Relaxed point defects in Cs3Na2SnP3 (Cmce)

Each is one defect in a periodic cell, named by the atoms that it adds and removes. Nearby atoms may have rearranged, and its site needn't be the most stable one. Unless it was free, the lattice is the bulk crystal's, which may come from another functional.

One P vacancy (Cs24Na16P23Sn8, charge +3), relaxed in r2SCAN+rVV10:
71
Lattice="-10.1476 3.4042 0 0 13.6166 0 0 6.8083 -16.1477" pbc="T T T"
Na -8.515 10.214 -16.137
Na -5.171 10.214 -16.14
Sn -1.778 10.216 -16.14
Na -4.969 13.623 -16.137
Na -5.167 17.001 -16.11
Na -4.955 20.436 -16.125
Na -1.632 20.424 -16.144
P -0.001 11.582 -14.802
P 0 18.386 -14.809
P -3.205 8.722 -14.667
P -6.936 12.127 -14.687
P -3.196 15.522 -14.664
P -6.939 18.924 -14.69
Cs -6.754 8.686 -13.352
Cs -3.397 12.111 -13.34
Cs -6.758 15.492 -13.324
Cs -10.134 18.522 -13.257
Cs -3.397 18.91 -13.342
Cs -10.139 11.723 -13.25
Cs -0.026 4.842 -11.07
Cs -0.06 11.783 -11.07
Cs -3.386 8.687 -11.029
Cs -6.75 12.107 -11.045
Cs -3.33 15.523 -10.992
Cs -6.755 18.849 -10.944
P -3.183 5.327 -9.545
P -0.054 8.168 -9.463
P -6.932 8.733 -9.544
P -3.258 12.117 -9.501
P -6.959 15.489 -9.529
P -0.004 14.967 -9.406
Sn -8.517 10.109 -8.229
Na -4.87 10.133 -8.169
Na -8.651 13.68 -8.247
Na -5.04 13.848 -8.227
Na -8.53 6.766 -8.073
Na -5.173 6.78 -8.064
Na -1.673 10.219 -8.074
Sn -8.371 17.015 -8.055
Na -1.65 16.994 -8.056
Na -4.962 17.051 -8.074
Sn -1.845 6.834 -8.047
Sn -1.774 13.609 -8.05
P -0.003 5.452 -6.727
P -10.122 15.611 -6.708
P -3.192 15.096 -6.55
P -6.942 18.526 -6.598
P -3.224 8.329 -6.547
Cs -3.415 4.915 -5.161
Cs -6.778 8.2 -5.199
Cs -6.736 15.286 -5.162
Cs -0.03 8.696 -5.118
Cs -3.156 11.748 -5.112
Cs -10.139 18.874 -5.083
Cs -0.02 5.275 -2.897
Cs -10.109 15.523 -2.852
Cs -6.747 4.922 -2.761
Cs -3.427 8.31 -2.784
Cs -3.385 15.145 -2.789
Cs -6.683 11.725 -2.716
P -3.212 4.898 -1.463
P -6.942 8.301 -1.486
P -3.211 11.701 -1.458
P -6.928 15.101 -1.462
P 0 8.84 -1.363
P -0.002 2.034 -1.331
Sn -8.378 6.813 -0.002
Na -1.628 6.808 -0.002
Na -8.532 10.198 -0.002
Sn -1.776 10.205 0.001
Sn -8.381 13.61 -0.001

One P vacancy (Cs24Na16P23Sn8, charge +1), loosely relaxed in r2SCAN+rVV10:
71
Lattice="-10.1476 3.4042 0 0 13.6166 0 0 6.8083 -16.1477" pbc="T T T"
Na -8.512 10.216 -16.14
Na -5.171 10.209 -16.139
Sn -1.783 10.215 -16.142
Na -4.975 13.62 -16.137
Na -5.163 17.002 -16.115
Na -4.967 20.436 -16.127
P -0.001 11.589 -14.795
P -10.146 21.798 -14.811
P -3.202 8.714 -14.669
P -6.946 12.125 -14.677
P -3.188 15.518 -14.66
P -6.946 18.92 -14.689
Cs -6.754 8.672 -13.321
Cs -3.421 12.1 -13.317
Cs -6.756 15.492 -13.303
Cs -3.384 18.908 -13.32
Cs -0.007 8.323 -13.239
Cs -10.13 18.564 -13.212
Cs -10.134 8.358 -11.008
Cs -3.393 8.655 -10.977
Cs -0.055 11.75 -11.047
Cs -6.795 12.067 -11
Cs -3.342 15.531 -10.96
Cs -6.746 18.88 -10.925
P -6.952 8.72 -9.568
P -3.203 5.292 -9.543
P -0.039 8.167 -9.463
P -3.264 12.116 -9.509
P -6.969 15.482 -9.521
P -0.025 14.963 -9.397
Na -4.93 10.129 -8.165
Na -8.628 13.62 -8.211
Na -5.084 13.788 -8.195
Na -8.534 6.833 -8.105
Na -5.172 6.804 -8.101
Sn -1.785 6.806 -8.081
Na -1.667 10.184 -8.11
Sn -1.793 13.599 -8.052
Sn -8.383 17.015 -8.062
Na -4.972 17.049 -8.078
Sn -8.299 10.295 -8.033
Na -1.642 17.012 -8.043
P -10.136 8.856 -6.735
P -10.134 15.607 -6.713
P -3.208 8.313 -6.564
P -6.959 18.526 -6.598
P -3.217 15.073 -6.541
Cs -3.382 4.938 -5.211
Cs -6.803 8.231 -5.248
Cs -0.001 8.656 -5.163
Cs -3.18 11.702 -5.153
Cs -6.754 15.265 -5.195
Cs -0.004 15.5 -5.112
Cs -0.019 5.277 -2.917
Cs -10.12 15.515 -2.876
Cs -6.73 4.931 -2.784
Cs -3.429 8.304 -2.807
Cs -6.686 11.72 -2.757
Cs -3.399 15.143 -2.804
P -3.208 4.898 -1.472
P -6.947 8.307 -1.493
P -3.209 11.697 -1.473
P -6.939 15.102 -1.488
P 0 8.832 -1.373
P -0.002 2.029 -1.346
Sn -8.373 6.812 -0.003
Na -1.631 6.804 -0.001
Na -8.531 10.2 0.001
Sn -1.776 10.203 -0.002
Sn -8.374 13.612 -0.008
Na -1.635 13.613 -0.002

One P vacancy (Cs24Na16P23Sn8, charge -1), loosely relaxed in r2SCAN+rVV10:
71
Lattice="-10.1476 3.4042 0 0 13.6166 0 0 6.8083 -16.1477" pbc="T T T"
Na -5.175 10.208 -16.143
Na -4.978 13.615 -16.143
Na -8.516 17.022 -16.142
Sn -1.781 17.027 -16.134
Sn -8.362 20.43 -16.143
Na -4.971 20.428 -16.14
Na -1.627 20.423 -16.144
P 0 11.581 -14.792
P -10.143 21.813 -14.776
P -3.183 8.717 -14.659
P -3.198 15.52 -14.659
P -6.947 18.928 -14.665
P -6.958 12.119 -14.647
Cs -6.792 8.678 -13.296
Cs -3.362 12.099 -13.318
Cs -6.736 15.505 -13.295
Cs -3.4 18.9 -13.281
Cs -10.14 18.619 -13.178
Cs -0.002 8.37 -13.116
Cs -0.003 11.834 -11.012
Cs 0.001 5.054 -10.869
Cs -3.587 8.653 -10.93
Cs -6.523 12.057 -10.916
Cs -3.399 15.51 -10.896
Cs -6.737 18.905 -10.883
P -3.315 5.235 -9.584
P -6.844 8.671 -9.568
P -3.178 12.09 -9.558
P -6.957 15.454 -9.575
P -10.137 18.393 -9.405
Sn -1.824 7 -8.261
Sn -8.338 10.417 -8.254
Na -5.169 6.778 -8.055
Na -8.482 6.871 -8.071
Sn -1.767 13.592 -8.073
Sn -8.36 16.973 -8.084
Na -4.986 16.98 -8.087
Na -1.645 17.083 -8.08
Na -1.751 10.14 -8.028
Na -4.996 10.16 -7.977
Na -8.416 13.548 -8.046
Na -5.143 13.566 -8.009
P -0.001 5.542 -6.898
P -10.143 15.552 -6.775
P -3.165 15.092 -6.592
P -6.964 18.46 -6.596
P -3.302 8.281 -6.457
P -6.852 11.731 -6.46
Cs -3.35 4.972 -5.34
Cs -6.823 8.378 -5.307
Cs -0.005 8.608 -5.154
Cs -3.399 11.698 -5.195
Cs -6.709 15.112 -5.209
Cs -10.134 18.895 -5.189
Cs -0.001 5.26 -2.994
Cs -10.144 15.463 -2.978
Cs -6.71 4.942 -2.891
Cs -3.389 15.145 -2.868
Cs -3.427 8.324 -2.834
Cs -6.749 11.716 -2.821
P -3.198 4.897 -1.483
P -6.954 8.301 -1.471
P -3.192 11.717 -1.463
P -6.946 15.122 -1.474
P -10.144 5.431 -1.353
P 0 8.842 -1.336
Na -8.512 3.408 0
Sn -1.781 3.403 -0.005
Sn -8.363 6.804 0
Na -1.629 6.81 -0.006
Na -5.169 10.216 0.001

One P vacancy (Cs24Na16P23Sn8, charge +2, atomic moments summing to 0.4 μB), relaxed in r2SCAN+rVV10:
71
Lattice="-10.1476 3.4042 0 0 13.6166 0 0 6.8083 -16.1477" pbc="T T T"
Na -8.511 10.217 -16.137
Na -5.163 10.214 -16.14
Sn -1.777 10.215 -16.139
Na -4.975 13.62 -16.138
Na -5.158 17 -16.112
Sn -1.772 17.012 -16.145
Na -4.962 20.438 -16.128
Na -1.631 20.424 -16.143
P -10.145 14.996 -14.792
P -10.143 21.796 -14.799
P -3.199 8.718 -14.661
P -6.941 12.127 -14.675
P -3.186 15.518 -14.658
P -6.941 18.921 -14.685
Cs -6.745 8.68 -13.362
Cs -3.41 12.108 -13.35
Cs -3.406 18.909 -13.351
Cs -10.144 11.728 -13.253
Cs -6.75 15.493 -13.335
Cs -10.126 18.533 -13.257
Cs -0.026 4.866 -11.068
Cs -0.059 11.776 -11.083
Cs -3.379 8.678 -11.028
Cs -6.763 12.104 -11.049
Cs -3.329 15.529 -10.999
Cs -6.756 18.855 -10.954
P -3.196 5.316 -9.55
P -0.047 8.172 -9.454
P -6.946 8.733 -9.548
P -3.261 12.116 -9.506
P -6.962 15.486 -9.532
P -0.013 14.968 -9.396
Na -4.888 10.134 -8.169
Sn -8.465 10.16 -8.168
Na -8.646 13.671 -8.241
Na -5.051 13.837 -8.221
Na -8.536 6.779 -8.071
Na -5.176 6.78 -8.07
Sn -1.835 6.821 -8.063
Na -1.677 10.213 -8.078
Sn -8.372 17.013 -8.059
Na -4.967 17.052 -8.078
Sn -1.786 13.605 -8.049
Na -1.657 17 -8.048
P -0.005 5.451 -6.73
P -10.127 15.609 -6.714
P -3.223 8.323 -6.556
P -6.95 18.524 -6.597
P -3.201 15.088 -6.544
Cs -3.402 4.917 -5.16
Cs -6.79 8.211 -5.194
Cs -6.744 15.277 -5.159
Cs -0.021 8.682 -5.116
Cs -3.161 11.735 -5.107
Cs -10.145 18.88 -5.07
Cs -0.018 5.269 -2.899
Cs -6.732 4.923 -2.752
Cs -3.433 8.309 -2.773
Cs -3.395 15.144 -2.778
Cs -10.11 15.52 -2.848
Cs -6.669 11.727 -2.714
P -3.203 4.897 -1.472
P -6.946 8.306 -1.495
P -3.202 11.7 -1.466
P -6.934 15.106 -1.479
P -10.144 12.238 -1.374
P 0.001 2.025 -1.343
Sn -8.374 6.811 -0.003
Na -1.63 6.804 -0.005
Na -8.528 10.2 -0.001
Sn -8.374 13.613 -0.004

One Cs vacancy (Cs23Na16P24Sn8, charge -1), relaxed in r2SCAN+rVV10:
71
Lattice="-10.1476 3.4042 0 0 13.6166 0 0 6.8083 -16.1477" pbc="T T T"
Na -8.519 10.216 -16.12
Na -5.173 10.215 -16.14
Sn -1.766 10.218 -16.143
Sn -1.766 17.044 -16.127
Na -1.612 20.427 -16.122
P -10.127 15.022 -14.824
P -10.122 21.795 -14.772
P -3.201 8.724 -14.669
P -3.237 15.55 -14.682
P -6.942 18.931 -14.675
P -6.943 12.128 -14.631
Cs -6.721 15.555 -13.376
Cs -3.448 18.915 -13.355
Cs -6.749 8.662 -13.346
Cs -3.395 12.11 -13.317
Cs -10.133 18.532 -13.26
Cs -0.001 8.348 -13.216
Cs -0.026 4.906 -11.019
Cs -10.134 15.163 -11.028
Cs -3.395 8.678 -10.927
Cs -6.734 12.103 -10.919
Cs -3.381 15.517 -10.917
Cs -6.75 18.905 -10.908
P -6.954 8.684 -9.591
P -3.184 12.113 -9.574
P -6.938 15.541 -9.577
P -3.217 5.31 -9.527
P -0.029 8.174 -9.447
P -10.144 18.391 -9.4
Sn -1.789 6.817 -8.055
Sn -8.369 10.202 -8.121
Na -4.967 10.194 -8.111
Na -8.531 13.624 -8.117
Na -5.167 13.622 -8.111
Sn -1.781 13.595 -8.054
Sn -8.348 17.012 -8.051
Na -1.634 17.009 -8.058
Na -8.499 6.805 -8.038
Na -5.181 6.814 -8.016
Na -1.636 10.216 -8.022
Na -4.981 17.005 -8.037
P -10.141 8.841 -6.733
P -6.937 11.723 -6.72
P -10.134 15.635 -6.719
P -3.205 15.089 -6.572
P -6.937 18.498 -6.554
P -3.184 8.315 -6.55
Cs -3.402 4.925 -5.216
Cs -6.755 8.513 -5.134
Cs -3.632 11.734 -5.12
Cs -10.004 12.065 -5.065
Cs -6.769 14.95 -5.143
Cs -10.143 18.885 -5.112
Cs -10.139 15.478 -2.954
Cs -6.742 4.887 -2.857
Cs -10.122 8.695 -2.916
Cs -3.389 8.363 -2.818
Cs -3.415 15.112 -2.814
P -3.192 4.898 -1.478
P -6.927 8.22 -1.507
P -3.127 11.743 -1.476
P -6.955 15.174 -1.464
P 0 2.014 -1.343
P -0.028 8.857 -1.34
Na -8.426 10.27 -0.179
Na -5.226 10.292 -0.212
Sn -8.341 13.602 -0.057
Na -5.018 13.561 -0.119
Sn -8.356 6.794 -0.003
Na -4.971 6.806 0.001
Na -1.623 6.83 0.001

One Sn vacancy (Cs24Na16P24Sn7, charge -4), relaxed in r2SCAN+rVV10:
71
Lattice="-10.1476 3.4042 0 0 13.6166 0 0 6.8083 -16.1477" pbc="T T T"
Sn -8.489 13.632 -16.143
Na -8.514 17.029 -16.138
Na -4.996 20.413 -16.046
Na -1.669 20.622 -16.042
P 0 18.387 -14.818
P -3.2 15.491 -14.722
P -6.929 12.145 -14.647
P -9.89 15.177 -14.624
P -6.981 18.905 -14.645
P -3.53 8.427 -14.297
Cs -3.18 11.804 -13.691
Cs -0.159 8.543 -13.411
Cs -6.653 15.447 -13.368
Cs -6.826 8.718 -13.34
Cs -0.03 15.061 -13.296
Cs -3.473 18.798 -13.277
Cs -0.005 5.012 -11.126
Cs -6.723 12.069 -11.05
Cs -10.118 15.131 -11.053
Cs -3.368 15.434 -11.044
Cs -6.76 18.923 -10.989
Cs -3.414 8.691 -10.882
P -3.198 12.128 -9.565
P -6.922 15.512 -9.554
P -3.185 5.286 -9.53
P -6.954 8.719 -9.529
P -10.128 11.591 -9.412
P -10.146 18.392 -9.428
Na -8.53 6.82 -8.087
Na -5.167 6.821 -8.071
Sn -1.777 6.812 -8.071
Sn -8.356 10.219 -8.054
Na -4.965 10.223 -8.065
Na -1.626 10.221 -8.091
Na -8.498 13.616 -8.061
Na -5.17 13.606 -8.074
Sn -1.79 13.616 -8.077
Sn -8.35 17.014 -8.09
Na -4.949 17.015 -8.077
Na -1.631 17.009 -8.056
P -10.144 8.841 -6.713
P -10.132 15.648 -6.731
P -3.188 8.337 -6.617
P -6.937 11.718 -6.563
P -3.192 15.099 -6.577
P -6.945 18.529 -6.65
Cs -3.427 4.945 -5.237
Cs -6.817 8.297 -5.142
Cs -3.344 11.793 -5.111
Cs -6.643 15.175 -5.118
Cs -10.116 18.884 -5.079
Cs -0.011 8.635 -5.025
Cs -6.761 4.949 -2.877
Cs -3.488 8.422 -2.866
Cs -0.194 5.058 -2.768
Cs -6.71 11.705 -2.789
Cs -10.129 15.598 -2.822
Cs -3.149 15.46 -2.421
P -3.502 5.194 -1.823
P -9.911 5.253 -1.451
P -7.02 8.387 -1.527
P -3.198 11.756 -1.452
P -6.909 15.028 -1.51
P -0.012 8.834 -1.367
Na -1.686 6.592 -0.093
Na -5.068 6.813 -0.129
Na -8.391 3.409 -0.023
Na -4.979 3.431 0.002
Na -5.18 10.201 -0.013
Sn -1.788 10.213 -0.012
Sn -8.367 13.592 -0.009

One Sn vacancy (Cs24Na16P24Sn7, charge -3, atomic moments summing to 0.4 μB), relaxed in r2SCAN+rVV10:
71
Lattice="-10.1476 3.4042 0 0 13.6166 0 0 6.8083 -16.1477" pbc="T T T"
Na -5.079 10.221 -16.137
Sn -8.501 13.63 -16.138
Na -8.497 17.027 -16.133
Na -5 20.393 -16.094
Na -1.65 20.599 -16.056
P -0.002 18.388 -14.82
P -3.195 15.499 -14.714
P -6.946 12.136 -14.641
P -9.914 15.172 -14.64
P -6.962 18.921 -14.641
P -3.515 8.469 -14.379
Cs -3.199 11.836 -13.63
Cs -0.139 8.532 -13.397
Cs -6.827 8.719 -13.327
Cs -0.006 15.062 -13.276
Cs -6.681 15.455 -13.349
Cs -3.464 18.835 -13.296
Cs -0.006 5 -11.107
Cs -10.109 15.13 -11.059
Cs -6.714 12.081 -11.028
Cs -3.371 15.437 -11.021
Cs -6.765 18.913 -10.974
Cs -3.424 8.694 -10.901
P -3.192 12.127 -9.562
P -6.922 15.512 -9.554
P -3.187 5.292 -9.535
P -6.949 8.719 -9.536
P -10.131 11.586 -9.409
P -10.141 18.39 -9.424
Na -8.523 6.82 -8.085
Na -5.171 6.821 -8.074
Sn -1.778 6.813 -8.071
Sn -8.349 10.221 -8.061
Na -4.967 10.224 -8.055
Na -1.616 10.223 -8.08
Na -8.495 13.616 -8.064
Na -5.169 13.606 -8.072
Sn -1.782 13.617 -8.076
Sn -8.343 17.012 -8.086
Na -4.952 17.01 -8.096
Na -1.624 17.007 -8.068
P -10.141 8.847 -6.722
P -10.128 15.651 -6.733
P -3.191 8.333 -6.611
P -6.938 11.717 -6.566
P -3.189 15.104 -6.58
P -6.934 18.525 -6.642
Cs -3.437 4.932 -5.253
Cs -6.814 8.303 -5.162
Cs -3.348 11.794 -5.14
Cs -6.652 15.173 -5.136
Cs -10.115 18.888 -5.092
Cs -0.004 8.65 -5.041
Cs -6.774 4.961 -2.858
Cs -10.122 15.58 -2.856
Cs -0.16 5.089 -2.775
Cs -3.468 8.4 -2.847
Cs -6.725 11.704 -2.814
Cs -3.173 15.392 -2.492
P -3.493 5.139 -1.726
P -9.937 5.265 -1.459
P -7.002 8.357 -1.527
P -3.195 11.747 -1.457
P -6.915 15.038 -1.513
P -0.004 8.835 -1.36
Na -1.658 6.64 -0.058
Na -5.076 6.836 -0.052
Na -8.418 3.407 -0.023
Na -5.182 10.199 -0.014
Sn -1.779 10.212 -0.014
Sn -8.359 13.597 -0.006

One interstitial P atom (Cs24Na16P25Sn8, charge +1), loosely relaxed in r2SCAN+rVV10:
73
Lattice="-10.1476 3.4042 0 0 13.6166 0 0 6.8083 -16.1477" pbc="T T T"
Na -5.127 10.253 -16.137
Sn -8.367 13.487 -16.144
Na -1.748 13.605 -16.1
Na -8.543 17.026 -16.091
Na -5.194 17.007 -16.142
Sn -1.788 17.024 -16.129
Sn -8.365 20.382 -16.118
P -0.17 11.437 -14.84
P -10.14 21.769 -14.794
P -6.921 12.042 -14.704
P -3.235 15.554 -14.66
P -2.881 8.928 -14.644
P -6.96 18.899 -14.613
P -1.571 10.367 -13.508
Cs -6.699 8.648 -13.251
Cs -6.803 15.482 -13.278
Cs -3.357 18.909 -13.261
Cs -0.054 15.131 -13.155
Cs -3.873 12.572 -13.052
Cs -9.837 11.246 -13.023
Cs -10.146 8.184 -10.865
Cs -3.282 8.776 -10.911
Cs -10.142 15.207 -10.906
Cs -6.731 18.904 -10.864
Cs -3.402 15.594 -10.778
Cs -6.815 12.112 -10.743
P -3.187 5.33 -9.539
P -6.942 8.727 -9.544
P -3.216 12.151 -9.473
P -6.928 15.533 -9.514
P -10.128 11.587 -9.367
P -0.002 15.017 -9.372
Na -5.149 6.839 -8.092
Sn -1.773 6.824 -8.054
Na -4.965 10.209 -8.063
Na -8.492 6.812 -8.027
Sn -8.358 10.205 -8.032
Na -1.625 10.23 -8.031
Na -8.516 13.629 -8.034
Na -5.171 13.633 -8.013
Sn -1.779 13.635 -8.026
Sn -8.364 17.03 -8.048
Na -4.98 17.035 -8.033
Na -1.631 17.034 -8.013
P -10.14 8.838 -6.711
P -10.139 15.656 -6.688
P -3.194 8.317 -6.571
P -6.935 11.701 -6.552
P -3.206 15.135 -6.56
P -6.933 18.525 -6.577
Cs -3.418 4.938 -5.299
Cs -3.412 11.72 -5.255
Cs -6.697 8.304 -5.234
Cs -10.146 12.124 -5.158
Cs -6.781 15.135 -5.234
Cs -10.146 18.913 -5.173
Cs -10.11 8.772 -3.064
Cs -3.468 15.038 -2.976
Cs -6.755 4.892 -2.907
Cs -3.372 8.391 -2.874
Cs -6.793 11.684 -2.857
Cs -10.13 15.452 -2.941
P -3.26 4.941 -1.658
P -10.123 5.391 -1.496
P -7.044 8.3 -1.412
P -3.192 11.749 -1.444
P -6.889 15.061 -1.43
P -0.021 8.793 -1.306
Sn -1.761 3.452 -0.41
Na -8.478 3.338 -0.044
Na -5.017 6.821 -0.046
Na -5.029 13.472 -0.03
Na -1.54 13.622 -0.012

One interstitial P atom (Cs24Na16P25Sn8, charge -1), loosely relaxed in r2SCAN+rVV10:
73
Lattice="-10.1476 3.4042 0 0 13.6166 0 0 6.8083 -16.1477" pbc="T T T"
Na -5.174 10.236 -16.143
Na -4.957 13.64 -16.141
Na -8.516 17.049 -16.142
Na -5.171 17.047 -16.096
Sn -1.79 17.03 -16.13
Sn -8.369 20.429 -16.139
Na -4.991 20.444 -16.092
P -10.133 15.012 -14.834
P -0.01 18.404 -14.805
P -3.217 8.743 -14.737
P -6.914 12.143 -14.727
P -3.194 15.534 -14.642
P -6.961 18.953 -14.628
Cs -0.005 8.348 -13.324
Cs -7.042 8.784 -13.254
Cs -3.161 12.109 -13.329
Cs -6.817 15.512 -13.273
Cs -3.3 18.961 -13.207
Cs -0.007 15.178 -13.11
Cs -3.877 8.71 -11.167
Cs -6.248 12.16 -11.113
Cs -0.028 5.105 -10.88
Cs -10.131 15.006 -10.919
Cs -3.438 15.52 -10.88
Cs -6.757 18.906 -10.888
P -1.07 8.253 -9.966
P -9.091 11.649 -9.964
P -3.398 5.155 -9.463
P -3.206 12.191 -9.518
P -6.871 15.565 -9.531
P -6.824 8.56 -9.43
P -10.13 18.383 -9.371
Sn -2.008 6.79 -8.119
Sn -8.177 10.199 -8.096
Na -1.75 10.192 -8.089
Na -8.348 13.596 -8.108
Na -1.653 17.01 -8.061
Na -5.231 6.715 -7.958
Na -8.534 6.797 -8.023
Na -4.911 10.157 -8.019
Na -5.144 13.601 -7.998
Sn -1.75 13.599 -8.038
Sn -8.35 16.986 -8.047
Na -5.004 16.965 -7.96
P -0.025 5.576 -6.905
P -10.12 15.546 -6.733
P -3.26 8.257 -6.451
P -6.864 11.669 -6.469
P -3.157 15.076 -6.506
P -6.998 18.461 -6.475
Cs -3.405 4.892 -5.208
Cs -6.737 8.302 -5.21
Cs -3.378 11.703 -5.196
Cs -10.142 12.079 -5.17
Cs -6.759 15.09 -5.177
Cs -0.007 15.446 -5.114
Cs -10.131 8.699 -3.008
Cs -0.009 12.07 -2.942
Cs -6.723 4.931 -2.817
Cs -3.407 8.341 -2.811
Cs -6.724 11.723 -2.802
Cs -3.432 15.128 -2.809
P -3.18 4.928 -1.51
P -6.94 8.341 -1.485
P -3.207 11.72 -1.456
P -6.957 15.117 -1.474
P -10.137 5.45 -1.379
P -0.003 8.853 -1.355
Na -8.518 3.43 -0.024
Sn -1.774 3.42 -0.038
Sn -8.351 6.828 -0.026
Na -1.614 6.836 -0.018
Na -1.632 13.633 0.001

One interstitial P atom (Cs24Na16P25Sn8, charge +2, atomic moments summing to 0.4 μB), loosely relaxed in r2SCAN+rVV10:
73
Lattice="-10.1476 3.4042 0 0 13.6166 0 0 6.8083 -16.1477" pbc="T T T"
Na -1.748 13.631 -16.121
Na -8.54 17.043 -16.089
Na -5.188 17.013 -16.135
Sn -1.786 17.023 -16.122
Sn -8.363 20.385 -16.111
P -0.187 11.437 -14.836
P -10.143 21.774 -14.784
P -2.878 8.991 -14.66
P -6.936 12.061 -14.687
P -3.233 15.543 -14.658
P -6.964 18.895 -14.608
P -1.546 10.306 -13.542
Cs -6.712 8.614 -13.217
Cs -6.781 15.509 -13.242
Cs -3.361 18.879 -13.225
Cs -0.05 15.146 -13.125
Cs -9.787 11.195 -12.958
Cs -3.855 12.567 -13.037
Cs -3.316 8.755 -10.858
Cs -10.125 15.219 -10.874
Cs -0.01 4.755 -10.828
Cs -3.399 15.6 -10.753
Cs -6.739 18.901 -10.84
Cs -6.796 12.123 -10.714
P -6.943 8.733 -9.551
P -3.197 5.335 -9.534
P -3.218 12.15 -9.494
P -6.93 15.531 -9.514
P -10.136 11.592 -9.375
P -0.004 15.009 -9.368
Na -5.161 6.841 -8.083
Sn -1.776 6.827 -8.053
Na -4.969 10.214 -8.058
Na -8.492 6.811 -8.027
Sn -8.362 10.208 -8.037
Na -1.629 10.232 -8.032
Na -8.521 13.63 -8.031
Na -5.172 13.637 -8.018
Sn -1.783 13.632 -8.03
Sn -8.364 17.03 -8.043
Na -4.986 17.042 -8.031
Na -1.636 17.032 -8.005
P -10.142 8.839 -6.717
P -10.144 15.659 -6.691
P -3.198 8.32 -6.572
P -6.937 11.702 -6.558
P -3.212 15.132 -6.565
P -6.938 18.528 -6.569
Cs -3.415 4.942 -5.319
Cs -6.696 8.31 -5.252
Cs -3.414 11.719 -5.27
Cs -6.785 15.127 -5.255
Cs -10.145 12.135 -5.18
Cs -0.004 15.507 -5.18
Cs -10.104 8.804 -3.11
Cs -6.752 4.874 -2.966
Cs -3.483 15.016 -3.013
Cs -10.123 15.437 -2.963
Cs -3.36 8.41 -2.899
Cs -6.797 11.695 -2.88
P -3.264 4.941 -1.644
P -10.11 5.387 -1.484
P -7.067 8.304 -1.398
P -3.182 11.755 -1.432
P -6.88 15.069 -1.416
P -0.017 8.798 -1.298
Sn -1.736 3.465 -0.466
Na -8.48 3.319 -0.031
Na -5.163 3.458 -0.028
Sn -8.332 6.651 -0.035
Na -5.011 6.848 -0.035
Na -5.044 13.438 -0.043
Na -1.531 13.612 -0.03

One interstitial Cs atom (Cs25Na16P24Sn8, charge +1), loosely relaxed in r2SCAN+rVV10:
73
Lattice="-10.1476 3.4042 0 0 13.6166 0 0 6.8083 -16.1477" pbc="T T T"
Na -5.131 10.234 -16.097
P -10.029 15.015 -14.863
P -10.142 21.796 -14.908
P -3.148 15.593 -14.793
P -6.94 18.876 -14.807
P -3.158 8.772 -14.621
P -6.894 12.138 -14.624
Cs -2.67 12.594 -13.462
Cs -6.689 15.544 -13.386
Cs -3.434 18.854 -13.407
Cs -7.196 8.282 -13.35
Cs -10.122 11.712 -13.325
Cs -10.074 18.627 -13.293
Cs -5.062 10.677 -12.158
Cs -0.115 4.904 -10.97
Cs -10.141 15.188 -10.959
Cs -3.009 8.239 -10.898
Cs -3.48 15.551 -10.896
Cs -6.736 18.84 -10.884
Cs -7.455 12.531 -10.774
P -6.997 8.746 -9.664
P -3.232 12.127 -9.657
P -3.237 5.215 -9.461
P -0.048 14.999 -9.454
P -6.997 15.575 -9.481
P -0.079 8.142 -9.322
Na -5.01 10.207 -8.182
Na -8.541 6.815 -8.11
Na -5.215 6.813 -8.089
Sn -8.382 10.179 -8.072
Na -1.718 10.206 -8.078
Na -5.217 13.576 -8.123
Sn -1.837 13.619 -8.11
Sn -1.817 6.73 -7.972
Na -5.02 17.012 -8.009
Na -1.656 16.961 -8.025
Sn -8.43 17.065 -8.04
Na -8.592 13.66 -7.903
P -10.142 8.784 -6.703
P -0.075 12.266 -6.738
P -3.256 8.276 -6.587
P -6.96 11.687 -6.632
P -3.266 15.068 -6.61
P -7.005 18.553 -6.576
Cs -3.417 11.708 -5.256
Cs -6.731 15.127 -5.26
Cs -3.451 4.893 -5.21
Cs -6.747 8.313 -5.239
Cs -0.038 8.662 -5.157
Cs -0.05 15.493 -5.131
Cs -10.099 8.628 -2.982
Cs -10.117 15.552 -2.998
Cs -6.722 4.892 -2.874
Cs -3.425 8.332 -2.881
Cs -6.71 11.731 -2.924
Cs -3.395 15.151 -2.868
P -3.186 11.772 -1.558
P -3.154 4.895 -1.49
P -6.878 8.256 -1.531
P -10.129 12.271 -1.488
P -6.908 15.129 -1.534
P -10.105 5.421 -1.339
Na -1.549 6.871 -0.216
Na -8.473 10.197 -0.127
Na -5.143 10.221 -0.118
Sn -1.758 10.261 -0.13
Sn -8.354 13.594 -0.148
Na -8.452 3.404 -0.024
Sn -1.73 3.423 -0.008
Sn -8.298 6.796 -0.036
Na -4.917 6.782 -0.003
Na -1.621 13.645 -0.041
Na -4.962 13.658 -0.031
